Relaxed crystal structures

NdHf2N3 (P-3m1), relaxed in r2SCAN:
{"group": "P-3m1", "cell": {"a": 3.274, "c": 8.469}, "sites": [["Nd", "1a", 0, 0, 0], ["Hf", "2d", "1/3", "2/3", 0.3395], ["N", "1b", 0, 0, 0.5], ["N", "2d", "1/3", "2/3", 0.7885]]}

Hf4ZrN6 (C2/m), relaxed in r2SCAN:
{"group": "C2/m", "cell": {"a": 5.521, "b": 9.571, "c": 5.499, "beta": 109.34}, "sites": [["Zr", "2a", 0, 0, 0], ["Hf", "4g", 0, 0.34, 0], ["Hf", "4h", 0, 0.1676, 0.5], ["N", "4i", 0.2398, 0, 0.7531], ["N", "8j", 0.2393, 0.1765, 0.2412]]}
